Relaxed structures: Pm-3m BaNbO3(100) on P21/m MoTe2(001)

9 cells of BaNbO3(100) on 7 of MoTe2(001), with [010] along [130]; the film is strained by +4.3% and −1.1% in the plane and −0.7% along its normal. The learned potential PET-MAD placed the film on the substrate, for up to three pairs of terminations. DFT then relaxed up to 6 Å on each side of the interface, with the rest of the substrate held and the rest of the film rigid, and the same atoms of each slab alone.

The strained slab of Pm-3m BaNbO3(100) alone (27 Ba, 27 Nb and 81 O atoms), relaxed in r2SCAN+rVV10:
135
Lattice="-10.4918 6.3308 0 -3.4973 -12.6615 0 0 0 24" pbc="T T F"
O -3.356 -11.796 6.968
Nb -5.103 -10.733 7.036
O -6.854 -9.685 6.968
O -3.946 -8.99 6.982
Nb -8.599 -8.621 7.036
O -10.351 -7.575 6.967
Nb -2.771 -7.216 7.036
O -7.444 -6.881 6.982
Nb -12.096 -6.511 7.036
O -4.523 -6.168 6.968
O -1.615 -5.474 6.982
Nb -6.268 -5.105 7.036
O -10.942 -4.771 6.982
O -8.019 -4.057 6.968
O -5.112 -3.362 6.982
Nb -9.764 -2.994 7.036
O -2.191 -2.651 6.968
O -11.517 -1.948 6.968
Nb -3.937 -1.589 7.036
O -8.61 -1.254 6.982
O -5.688 -0.541 6.968
O -2.78 0.155 6.982
Nb -7.433 0.523 7.036
O -9.185 1.569 6.968
O -6.278 2.263 6.982
Nb -10.93 2.633 7.036
O -9.776 4.373 6.982
Ba -5.688 -7.924 8.884
Ba -9.185 -5.814 8.885
Ba -3.356 -4.407 8.884
Ba -12.683 -3.703 8.885
Ba -6.854 -2.297 8.884
Ba -1.025 -0.89 8.885
Ba -10.351 -0.186 8.884
Ba -4.522 1.22 8.883
Ba -8.019 3.331 8.884
O -5.108 -10.745 8.952
O -8.605 -8.634 8.952
O -2.777 -7.228 8.952
O -12.103 -6.525 8.952
O -6.274 -5.117 8.952
O -9.771 -3.007 8.952
O -3.942 -1.6 8.952
O -7.44 0.51 8.952
O -10.938 2.62 8.951
O -3.358 -11.796 10.986
Nb -5.106 -10.741 10.984
O -6.855 -9.686 10.986
O -3.941 -8.983 10.992
Nb -8.604 -8.631 10.984
O -10.352 -7.576 10.986
Nb -2.775 -7.224 10.984
O -7.438 -6.873 10.992
Nb -12.101 -6.521 10.984
O -4.523 -6.169 10.986
O -1.61 -5.466 10.992
Nb -6.272 -5.114 10.984
O -10.935 -4.763 10.992
O -8.021 -4.059 10.986
O -5.107 -3.356 10.992
Nb -9.769 -3.004 10.984
O -2.192 -2.652 10.986
O -11.518 -1.948 10.986
Nb -3.94 -1.597 10.984
O -8.604 -1.246 10.992
O -5.689 -0.541 10.986
O -2.775 0.161 10.992
Nb -7.438 0.513 10.984
O -9.187 1.569 10.986
O -6.273 2.271 10.992
Nb -10.935 2.624 10.984
O -9.77 4.382 10.992
O -5.106 -10.741 13.027
O -8.604 -8.631 13.027
Ba -5.69 -7.928 12.983
O -2.775 -7.224 13.027
O -12.101 -6.521 13.027
Ba -9.188 -5.818 12.983
O -6.272 -5.114 13.027
Ba -3.359 -4.411 12.983
Ba -12.685 -3.708 12.983
O -9.769 -3.004 13.027
Ba -6.856 -2.301 12.983
O -3.941 -1.597 13.027
Ba -1.027 -0.894 12.983
Ba -10.353 -0.19 12.983
O -7.438 0.513 13.027
Ba -4.525 1.216 12.983
O -10.935 2.624 13.027
Ba -8.022 3.327 12.983
O -3.357 -11.796 15.052
Nb -5.105 -10.739 15.067
O -6.854 -9.685 15.052
O -3.94 -8.982 15.068
Nb -8.602 -8.629 15.067
O -10.351 -7.575 15.052
Nb -2.774 -7.222 15.067
O -7.437 -6.872 15.068
Nb -12.1 -6.519 15.067
O -4.523 -6.168 15.052
O -1.608 -5.465 15.068
Nb -6.271 -5.112 15.067
O -10.934 -4.762 15.068
O -8.02 -4.058 15.052
O -5.105 -3.355 15.068
Nb -9.768 -3.001 15.067
O -2.191 -2.651 15.052
O -11.517 -1.948 15.052
Nb -3.939 -1.595 15.067
O -8.603 -1.245 15.068
O -5.688 -0.541 15.052
O -2.774 0.162 15.068
Nb -7.437 0.516 15.067
O -9.186 1.569 15.052
O -6.271 2.272 15.068
Nb -10.934 2.626 15.067
O -9.768 4.383 15.068
Ba -5.684 -7.922 16.93
Ba -9.181 -5.812 16.93
Ba -3.352 -4.405 16.93
Ba -12.678 -3.702 16.93
Ba -6.85 -2.295 16.93
Ba -1.021 -0.888 16.93
Ba -10.347 -0.185 16.93
Ba -4.518 1.222 16.93
Ba -8.015 3.332 16.93
O -5.111 -10.745 17.051
O -8.608 -8.635 17.051
O -2.78 -7.228 17.051
O -12.106 -6.525 17.051
O -6.277 -5.118 17.051
O -9.774 -3.008 17.051
O -3.945 -1.601 17.051
O -7.443 0.509 17.051
O -10.94 2.62 17.051
